Relaxed structures from a DFT study of ZnEt2 adsorbed on hydroxylated monoclinic HfO2(-111), with 2.3 terminal OH and 2.3 bridging OH per nm²

They can include metastable forms and reference structures, such as a clean host or a free molecule. Learned potentials proposed many of the starting structures, and made any amorphous part.

A slab (C4H22Hf36O78Zn), relaxed in r2SCAN+rVV10 with the first 45 atoms held:
141
Lattice="11.8704 0 0 -4.9449 11.0328 0 0 0 35" pbc="T T F"
H 5.751 0.775 5.004
H 0.148 4.439 5
H 6.411 8.122 5.001
O 6.536 0.742 5.556
O 0.933 4.409 5.553
O 7.196 8.091 5.554
H 7.313 2.317 5.789
H 1.708 5.995 5.787
H -3.897 9.674 5.787
O 7.827 3.063 6.194
O 2.221 6.74 6.193
O -3.384 10.418 6.194
O 10.59 0.437 6.717
O 4.985 4.115 6.717
O -0.62 7.793 6.717
O 4.18 0.523 6.891
O -1.425 4.201 6.891
O 4.84 7.878 6.891
O 1.743 1.992 7.309
Hf 9.5 2.307 7.263
O 8.008 5.67 7.308
Hf 3.895 5.984 7.263
O 2.403 9.348 7.307
Hf -1.71 9.662 7.263
Hf 6.26 0.164 7.485
O 8.253 0.694 7.528
Hf 3.756 2.563 7.468
Hf 0.655 3.841 7.484
O 2.648 4.372 7.528
Hf -1.849 6.241 7.467
Hf 6.92 7.519 7.484
O -2.957 8.05 7.527
Hf 4.416 9.918 7.467
Hf 0.508 0.409 7.787
Hf 6.774 4.087 7.787
Hf 1.168 7.764 7.787
O 5.817 2.115 8.188
O 0.213 5.793 8.187
O 6.478 9.47 8.187
O -0.555 2.245 8.378
O 5.71 5.923 8.378
O 0.104 9.6 8.378
O 8.502 3.201 8.729
O 2.897 6.879 8.728
O -2.708 10.556 8.728
O 3.699 2.767 9.431
O -1.907 6.451 9.438
O 4.365 10.122 9.434
O 6.612 0.147 9.79
O 1.005 3.829 9.783
O 7.284 7.51 9.8
O 0.208 0.294 9.941
O 6.47 3.977 9.936
O 0.86 7.659 9.947
Hf 5.494 1.977 10.292
Hf -0.117 5.657 10.301
Hf 6.153 9.331 10.29
Hf -0.268 2.277 10.54
Hf 5.999 5.957 10.543
O 4.219 0.416 10.602
O -1.384 4.084 10.607
O 4.888 7.769 10.605
Hf 0.387 9.639 10.589
O 9.627 1.67 10.676
O 4.025 5.363 10.675
Hf 2.904 7.177 10.747
O -1.59 9.036 10.707
Hf 8.511 3.483 10.75
Hf -2.687 10.86 10.75
Hf 8.356 0.115 10.984
Hf 2.756 3.805 10.97
Hf -2.836 7.456 11.008
O 1.769 1.802 11.342
O 2.438 9.152 11.345
O 8.034 5.459 11.355
O 7.229 1.945 11.503
O 1.631 5.636 11.495
O -3.973 9.312 11.533
O 4.554 3.008 11.837
O -1.073 6.643 11.868
O 5.215 10.336 11.854
O -0.286 2.532 12.571
O 5.993 6.236 12.577
O 0.401 9.941 12.606
O 8.802 3.496 12.911
O 3.213 7.198 12.909
O -2.395 10.927 12.944
O 2.426 3.684 13.055
O -3.209 7.309 13.115
O 3.099 11.025 13.08
Hf 1.47 1.704 13.495
Hf 7.743 5.338 13.495
Hf 2.115 9.039 13.491
Hf -3.61 9.314 13.721
O 5.591 1.412 13.787
Hf 7.588 1.92 13.814
Hf 4.495 3.242 13.794
O 0.001 5.04 13.753
Hf 1.989 5.607 13.797
O 6.284 8.759 13.846
Hf 5.148 10.571 13.81
Hf -1.106 6.834 13.859
O 0.243 0.102 13.992
Hf -1.264 3.446 14.045
O 6.509 3.776 13.995
Hf 5 7.149 14.032
O 0.91 7.434 13.982
O -1.517 8.891 14.179
Hf -0.607 10.89 14.167
O 9.668 1.558 14.427
O 4.069 5.265 14.413
O 3.249 1.748 14.542
O -2.36 5.277 14.568
O 3.928 9.016 14.558
O 0.418 2.7 15.104
O 6.686 6.361 15.117
O 1.161 10.041 15.076
H 0.939 3.452 15.497
H 7.245 7.034 15.539
H 1.657 10.763 15.536
O 1.722 4.973 15.715
O 7.323 1.355 15.753
O -3.569 8.932 15.78
H -0.555 6.326 16.144
Zn -1.471 8.891 16.229
H 4.493 0.633 16.32
H 8.12 1.34 16.289
H 2.508 4.946 16.266
H 7.656 9.318 16.376
H 1.894 0.775 16.616
C -1.078 10.854 16.736
C -0.788 7.136 16.86
H 1.273 7.827 17.02
C 2.624 0.46 17.365
H -1.552 6.673 17.495
H -0.397 10.505 17.527
C 0.505 7.373 17.652
H 2.865 1.343 17.965
H -2.826 10.785 18.029
H 0.919 6.444 18.057
H 0.337 8.055 18.489

A slab (C4H22Hf36O78Zn), relaxed in r2SCAN+rVV10 with the first 45 atoms held:
141
Lattice="11.8704 0 0 -4.9449 11.0328 0 0 0 35" pbc="T T F"
H 5.751 0.775 5.004
H 0.148 4.439 5
H 6.411 8.122 5.001
O 6.536 0.742 5.556
O 0.933 4.409 5.553
O 7.196 8.091 5.554
H 7.313 2.317 5.789
H 1.708 5.995 5.787
H -3.897 9.674 5.787
O 7.827 3.063 6.194
O 2.221 6.74 6.193
O -3.384 10.418 6.194
O 10.59 0.437 6.717
O 4.985 4.115 6.717
O -0.62 7.793 6.717
O 4.18 0.523 6.891
O -1.425 4.201 6.891
O 4.84 7.878 6.891
O 1.743 1.992 7.309
Hf 9.5 2.307 7.263
O 8.008 5.67 7.308
Hf 3.895 5.984 7.263
O 2.403 9.348 7.307
Hf -1.71 9.662 7.263
Hf 6.26 0.164 7.485
O 8.253 0.694 7.528
Hf 3.756 2.563 7.468
Hf 0.655 3.841 7.484
O 2.648 4.372 7.528
Hf -1.849 6.241 7.467
Hf 6.92 7.519 7.484
O -2.957 8.05 7.527
Hf 4.416 9.918 7.467
Hf 0.508 0.409 7.787
Hf 6.774 4.087 7.787
Hf 1.168 7.764 7.787
O 5.817 2.115 8.188
O 0.213 5.793 8.187
O 6.478 9.47 8.187
O -0.555 2.245 8.378
O 5.71 5.923 8.378
O 0.104 9.6 8.378
O 8.502 3.201 8.729
O 2.897 6.879 8.728
O -2.708 10.556 8.728
O 3.698 2.773 9.439
O -1.9 6.445 9.434
O 4.359 10.121 9.43
O 6.61 0.151 9.782
O 1.018 3.832 9.8
O 7.272 7.502 9.79
O 0.205 0.299 9.936
O 6.465 3.981 9.947
O 0.868 7.649 9.941
Hf 5.488 1.98 10.301
Hf -0.113 5.654 10.29
Hf 6.154 9.331 10.292
Hf -0.266 2.279 10.543
Hf 0.391 9.632 10.54
O 4.221 0.407 10.607
O -1.378 4.091 10.605
Hf 5.992 5.961 10.589
O 4.88 7.771 10.602
O 9.63 1.685 10.675
Hf 8.509 3.499 10.748
O 4.015 5.358 10.707
O -1.584 9.025 10.675
Hf -2.699 10.838 10.75
Hf 2.918 7.182 10.75
Hf 8.362 0.127 10.97
Hf 2.769 3.778 11.007
Hf -2.854 7.469 10.984
O 8.044 5.475 11.346
O 2.429 9.157 11.342
O 1.768 1.781 11.354
O 7.236 1.958 11.495
O 1.632 5.635 11.532
O -3.981 9.3 11.504
O 5.214 10.363 11.837
O 4.532 2.965 11.868
O -1.051 6.658 11.854
O -0.273 2.558 12.577
O 6.006 6.262 12.607
O 0.374 9.887 12.571
O 8.818 3.52 12.909
O 3.209 7.248 12.944
O -2.408 10.851 12.911
O 8.032 0.006 13.055
O 2.395 3.631 13.114
O -3.166 7.348 13.08
Hf 1.478 1.66 13.495
Hf 7.719 5.361 13.492
Hf 2.13 9.059 13.495
Hf 1.994 5.635 13.72
O 5.607 1.362 13.753
Hf 7.594 1.928 13.798
O 0.018 5.082 13.846
Hf -1.118 6.893 13.81
O 6.251 8.766 13.787
Hf -3.622 9.275 13.815
Hf 5.155 10.597 13.794
Hf 4.5 3.156 13.858
O 0.243 0.098 13.996
Hf -1.265 3.471 14.033
O 6.515 3.756 13.982
O 0.903 7.457 13.993
Hf -0.604 10.801 14.045
O 4.088 5.213 14.18
Hf 4.997 7.212 14.168
O 9.674 1.587 14.413
O -1.543 8.913 14.427
O 3.908 9.102 14.541
O 3.245 1.599 14.568
O -2.337 5.338 14.559
O 0.421 2.684 15.117
O 6.766 6.363 15.076
O 1.078 10.055 15.104
H 0.981 3.357 15.539
H 7.261 7.084 15.537
H 1.599 10.807 15.496
O 7.329 1.292 15.715
O 2.034 5.254 15.78
O -3.889 8.71 15.753
H 5.05 2.656 16.148
Zn 4.131 5.215 16.227
H 8.117 1.263 16.263
H 5.156 7.989 16.319
H -3.092 8.696 16.29
H 1.391 5.645 16.377
H 2.554 8.137 16.614
C 4.527 7.179 16.732
C 4.819 3.466 16.865
H 6.879 4.16 17.014
C 3.284 7.819 17.361
H 4.058 3.003 17.504
H 5.206 6.828 17.524
C 6.114 3.708 17.65
H 2.778 7.111 18.025
H 3.527 8.7 17.964
H 6.53 2.781 18.057
H 5.948 4.393 18.486

A slab (C4H22Hf36O78Zn), relaxed in r2SCAN+rVV10 with the first 45 atoms held:
141
Lattice="11.8704 0 0 -4.9449 11.0328 0 0 0 35" pbc="T T F"
H 5.751 0.775 5.004
H 0.148 4.439 5
H 6.411 8.122 5.001
O 6.536 0.742 5.556
O 0.933 4.409 5.553
O 7.196 8.091 5.554
H 7.313 2.317 5.789
H 1.708 5.995 5.787
H -3.897 9.674 5.787
O 7.827 3.063 6.194
O 2.221 6.74 6.193
O -3.384 10.418 6.194
O 10.59 0.437 6.717
O 4.985 4.115 6.717
O -0.62 7.793 6.717
O 4.18 0.523 6.891
O -1.425 4.201 6.891
O 4.84 7.878 6.891
O 1.743 1.992 7.309
Hf 9.5 2.307 7.263
O 8.008 5.67 7.308
Hf 3.895 5.984 7.263
O 2.403 9.348 7.307
Hf -1.71 9.662 7.263
Hf 6.26 0.164 7.485
O 8.253 0.694 7.528
Hf 3.756 2.563 7.468
Hf 0.655 3.841 7.484
O 2.648 4.372 7.528
Hf -1.849 6.241 7.467
Hf 6.92 7.519 7.484
O -2.957 8.05 7.527
Hf 4.416 9.918 7.467
Hf 0.508 0.409 7.787
Hf 6.774 4.087 7.787
Hf 1.168 7.764 7.787
O 5.817 2.115 8.188
O 0.213 5.793 8.187
O 6.478 9.47 8.187
O -0.555 2.245 8.378
O 5.71 5.923 8.378
O 0.104 9.6 8.378
O 8.502 3.201 8.729
O 2.897 6.879 8.728
O -2.708 10.556 8.728
O 3.697 2.757 9.432
O -1.907 6.449 9.436
O 4.361 10.12 9.434
O 6.609 0.148 9.79
O 1.005 3.824 9.783
O 7.279 7.505 9.794
O 0.205 0.295 9.938
O 6.472 3.976 9.937
O 0.862 7.66 9.943
Hf 5.493 1.974 10.293
Hf -0.117 5.657 10.296
Hf 6.154 9.332 10.297
Hf -0.271 2.275 10.54
Hf 6 5.954 10.544
O 4.222 0.415 10.626
O -1.383 4.088 10.612
O 4.889 7.769 10.618
Hf 0.388 9.638 10.585
O 9.622 1.679 10.669
O 4.021 5.36 10.664
Hf 2.905 7.174 10.743
O -1.584 9.034 10.695
Hf 8.51 3.491 10.753
Hf -2.693 10.847 10.754
Hf 8.359 0.119 10.982
Hf 2.755 3.802 10.968
Hf -2.845 7.466 10.998
O 2.435 9.152 11.344
O 1.767 1.788 11.352
O 8.037 5.466 11.359
O 7.231 1.947 11.511
O 1.63 5.636 11.49
O -3.967 9.309 11.517
O 4.56 3.016 11.835
O 5.212 10.364 11.844
O -1.062 6.661 11.857
O -0.292 2.529 12.571
O 5.982 6.195 12.575
O 0.389 9.915 12.616
O 8.8 3.507 12.919
O 3.205 7.196 12.906
O 2.418 3.682 13.044
O -2.397 10.885 12.963
O -3.181 7.322 13.098
O 3.09 11.012 13.082
Hf 1.455 1.691 13.494
Hf 7.734 5.347 13.511
Hf 2.132 9.024 13.479
O -0.007 5.047 13.744
O 6.262 8.742 13.718
O 5.593 1.401 13.783
Hf 7.593 1.914 13.815
Hf 4.495 3.251 13.788
Hf 1.986 5.599 13.789
Hf -1.108 6.844 13.832
Hf -3.625 9.278 13.798
Hf 5.153 10.56 13.806
O 0.239 0.088 14.001
Hf -1.268 3.451 14.043
O 6.516 3.766 14.019
Hf 5.007 7.147 14.028
O 0.91 7.434 13.984
Hf -0.623 10.905 14.129
O 9.661 1.56 14.418
O 4.058 5.255 14.402
O -1.518 8.886 14.354
O 3.243 1.755 14.513
O -2.351 5.303 14.575
O 3.934 9.008 14.56
O 0.414 2.7 15.094
O 6.677 6.386 15.095
O 1.143 9.978 15.106
H 0.94 3.452 15.487
H 7.193 7.135 15.493
H 1.629 10.727 15.546
O 7.314 1.278 15.738
O 1.718 4.95 15.702
O 7.952 8.68 15.72
H 4.459 0.829 16.29
H 8.107 1.256 16.279
H 2.504 4.922 16.254
H -0.409 6.413 16.297
Zn -0.654 9.022 16.275
H 1.83 0.393 16.401
H -3.217 8.637 16.375
C -0.983 10.982 16.731
C -0.448 7.231 17.035
C 2.56 0.33 17.212
H 1.72 7.408 17.23
H -0.327 10.837 17.605
H 2.543 1.297 17.724
H -1.304 6.979 17.671
C 0.852 7.162 17.848
H -2.771 10.617 17.911
H 1.024 6.166 18.265
H 0.836 7.873 18.679

A slab (C4H22Hf36O78Zn), relaxed in r2SCAN+rVV10 with the first 45 atoms held:
141
Lattice="11.8704 0 0 -4.9449 11.0328 0 0 0 35" pbc="T T F"
H 5.751 0.775 5.004
H 0.148 4.439 5
H 6.411 8.122 5.001
O 6.536 0.742 5.556
O 0.933 4.409 5.553
O 7.196 8.091 5.554
H 7.313 2.317 5.789
H 1.708 5.995 5.787
H -3.897 9.674 5.787
O 7.827 3.063 6.194
O 2.221 6.74 6.193
O -3.384 10.418 6.194
O 10.59 0.437 6.717
O 4.985 4.115 6.717
O -0.62 7.793 6.717
O 4.18 0.523 6.891
O -1.425 4.201 6.891
O 4.84 7.878 6.891
O 1.743 1.992 7.309
Hf 9.5 2.307 7.263
O 8.008 5.67 7.308
Hf 3.895 5.984 7.263
O 2.403 9.348 7.307
Hf -1.71 9.662 7.263
Hf 6.26 0.164 7.485
O 8.253 0.694 7.528
Hf 3.756 2.563 7.468
Hf 0.655 3.841 7.484
O 2.648 4.372 7.528
Hf -1.849 6.241 7.467
Hf 6.92 7.519 7.484
O -2.957 8.05 7.527
Hf 4.416 9.918 7.467
Hf 0.508 0.409 7.787
Hf 6.774 4.087 7.787
Hf 1.168 7.764 7.787
O 5.817 2.115 8.188
O 0.213 5.793 8.187
O 6.478 9.47 8.187
O -0.555 2.245 8.378
O 5.71 5.923 8.378
O 0.104 9.6 8.378
O 8.502 3.201 8.729
O 2.897 6.879 8.728
O -2.708 10.556 8.728
O 3.699 2.766 9.43
O -1.907 6.452 9.438
O 4.365 10.122 9.434
O 6.612 0.146 9.79
O 1.005 3.829 9.783
O 7.284 7.509 9.799
O 0.207 0.294 9.941
O 6.47 3.977 9.936
O 0.86 7.659 9.946
Hf 5.493 1.976 10.292
Hf -0.118 5.658 10.3
Hf 6.154 9.331 10.291
Hf -0.268 2.277 10.54
Hf 5.999 5.957 10.543
O 4.22 0.415 10.604
O -1.384 4.085 10.606
O 4.888 7.769 10.604
Hf 0.388 9.639 10.587
O 9.627 1.671 10.676
O 4.025 5.364 10.675
Hf 2.904 7.177 10.747
O -1.59 9.035 10.706
Hf 8.512 3.484 10.75
Hf -2.688 10.858 10.752
Hf 8.356 0.114 10.983
Hf 2.756 3.805 10.97
Hf -2.837 7.458 11.007
O 1.769 1.801 11.343
O 2.438 9.152 11.345
O 8.034 5.46 11.355
O 7.23 1.945 11.503
O 1.63 5.637 11.494
O -3.973 9.311 11.533
O 4.554 3.009 11.836
O -1.072 6.646 11.867
O 5.214 10.333 11.854
O -0.286 2.535 12.569
O 5.995 6.239 12.576
O 0.399 9.936 12.606
O 8.802 3.497 12.911
O 3.214 7.198 12.908
O -2.393 10.92 12.945
O 2.426 3.686 13.053
O -3.205 7.313 13.115
O 3.099 11.025 13.079
Hf 1.47 1.702 13.495
Hf 7.744 5.338 13.495
Hf 2.118 9.037 13.491
Hf -3.607 9.313 13.732
O 5.591 1.411 13.782
Hf 7.589 1.921 13.813
Hf 4.493 3.242 13.793
O 0 5.043 13.752
Hf 1.988 5.607 13.797
Hf 5.149 10.571 13.809
Hf -1.106 6.839 13.855
O 6.286 8.759 13.853
O 0.241 0.103 13.985
Hf -1.263 3.448 14.044
O 6.509 3.776 13.994
Hf 5.001 7.149 14.033
O 0.911 7.435 13.982
O -1.515 8.891 14.205
Hf -0.601 10.885 14.162
O 9.666 1.559 14.426
O 4.069 5.266 14.413
O 3.246 1.749 14.533
O -2.36 5.28 14.565
O 3.93 9.015 14.558
O 0.417 2.699 15.102
O 6.687 6.358 15.118
O 1.168 10.041 15.074
H 0.939 3.451 15.495
H 7.248 7.027 15.543
H 1.66 10.769 15.53
O 1.722 4.968 15.711
O 7.316 1.352 15.751
O -3.569 8.95 15.789
H -0.628 6.371 16.134
H 4.447 0.68 16.251
H 8.112 1.338 16.291
H 2.508 4.938 16.263
Zn -1.452 8.94 16.27
H 7.632 9.3 16.38
C -1.078 10.911 16.747
H 2.907 0.37 16.939
C -0.82 7.159 16.889
H 1.272 7.737 17.101
H -1.609 6.703 17.498
C 0.482 7.269 17.694
H 0.661 10.248 17.894
H 0.85 6.291 18.014
C -0.314 10.706 18.07
H 4.8 0.621 18.59
H 0.342 7.883 18.585
H -0.857 10.05 18.755

A slab (H12Hf36O78), relaxed in r2SCAN+rVV10 with the first 45 atoms held:
126
Lattice="11.8704 0 0 -4.9449 11.0328 0 0 0 28" pbc="T T F"
H 5.751 0.775 5.004
H 0.148 4.439 5
H 6.411 8.122 5.001
O 6.536 0.742 5.556
O 0.933 4.409 5.553
O 7.196 8.091 5.554
H 7.313 2.317 5.789
H 1.708 5.995 5.787
H -3.897 9.674 5.787
O 7.827 3.063 6.194
O 2.221 6.74 6.193
O -3.384 10.418 6.194
O 10.59 0.437 6.717
O 4.985 4.115 6.717
O -0.62 7.793 6.717
O 4.18 0.523 6.891
O -1.425 4.201 6.891
O 4.84 7.878 6.891
O 1.743 1.992 7.309
Hf 9.5 2.307 7.263
O 8.008 5.67 7.308
Hf 3.895 5.984 7.263
O 2.403 9.348 7.307
Hf -1.71 9.662 7.263
Hf 6.26 0.164 7.485
O 8.253 0.694 7.528
Hf 3.756 2.563 7.468
Hf 0.655 3.841 7.484
O 2.648 4.372 7.528
Hf -1.849 6.241 7.467
Hf 6.92 7.519 7.484
O -2.957 8.05 7.527
Hf 4.416 9.918 7.467
Hf 0.508 0.409 7.787
Hf 6.774 4.087 7.787
Hf 1.168 7.764 7.787
O 5.817 2.115 8.188
O 0.213 5.793 8.187
O 6.478 9.47 8.187
O -0.555 2.245 8.378
O 5.71 5.923 8.378
O 0.104 9.6 8.378
O 8.502 3.201 8.729
O 2.897 6.879 8.728
O -2.708 10.556 8.728
O 3.698 2.771 9.437
O -1.906 6.442 9.433
O 4.359 10.123 9.434
O 6.613 0.149 9.787
O 1.011 3.824 9.789
O 7.273 7.502 9.785
O 0.206 0.3 9.938
O 6.47 3.977 9.939
O 0.866 7.654 9.939
Hf 5.489 1.979 10.298
Hf -0.111 5.653 10.294
Hf 6.15 9.332 10.296
Hf -0.267 2.276 10.547
Hf 5.997 5.955 10.548
Hf 0.394 9.632 10.547
O 4.225 0.412 10.617
O -1.378 4.089 10.62
O 4.883 7.769 10.615
O 9.628 1.682 10.679
O 4.021 5.36 10.685
O -1.583 9.034 10.678
Hf 8.512 3.495 10.752
Hf 2.905 7.173 10.754
Hf -2.698 10.847 10.75
Hf 8.361 0.119 10.987
Hf 2.754 3.798 10.997
Hf -2.851 7.472 10.983
O 1.773 1.791 11.358
O 8.038 5.469 11.355
O 2.431 9.151 11.356
O 7.237 1.952 11.504
O 1.63 5.629 11.507
O -3.974 9.305 11.501
O -1.055 6.679 11.842
O 5.212 10.363 11.847
O 4.543 3.002 11.852
O -0.273 2.534 12.581
O 6.001 6.232 12.574
O 0.383 9.891 12.578
O 8.81 3.525 12.923
O 3.195 7.213 12.928
O -2.405 10.874 12.92
O 2.409 3.652 13.102
O -3.177 7.337 13.08
O 3.089 11.015 13.085
Hf 1.481 1.671 13.506
Hf 7.736 5.359 13.513
Hf 2.134 9.039 13.515
O 5.602 1.386 13.745
O 6.257 8.747 13.741
Hf 7.593 1.926 13.809
Hf 4.494 3.209 13.817
O -0.007 5.072 13.77
Hf 2.003 5.612 13.822
Hf -1.112 6.892 13.8
Hf -3.619 9.28 13.806
Hf 5.157 10.566 13.812
O 0.245 0.094 14.006
Hf -1.259 3.467 14.03
O 6.514 3.769 13.999
Hf 5.008 7.143 14.041
O 0.897 7.454 14
Hf -0.595 10.82 14.041
O 4.081 5.227 14.334
O 9.671 1.571 14.41
O -1.546 8.92 14.408
O 3.264 1.651 14.574
O -2.342 5.345 14.576
O 3.928 9.023 14.575
O 0.43 2.709 15.112
O 6.685 6.389 15.099
O 1.079 10.065 15.105
H 0.98 3.405 15.525
H 7.198 7.137 15.505
H 1.595 10.814 15.506
O 7.311 1.33 15.732
O 7.964 8.69 15.731
O 1.841 5.221 15.789
H 8.095 1.291 16.285
H 1.104 5.529 16.321
H -3.122 8.656 16.285
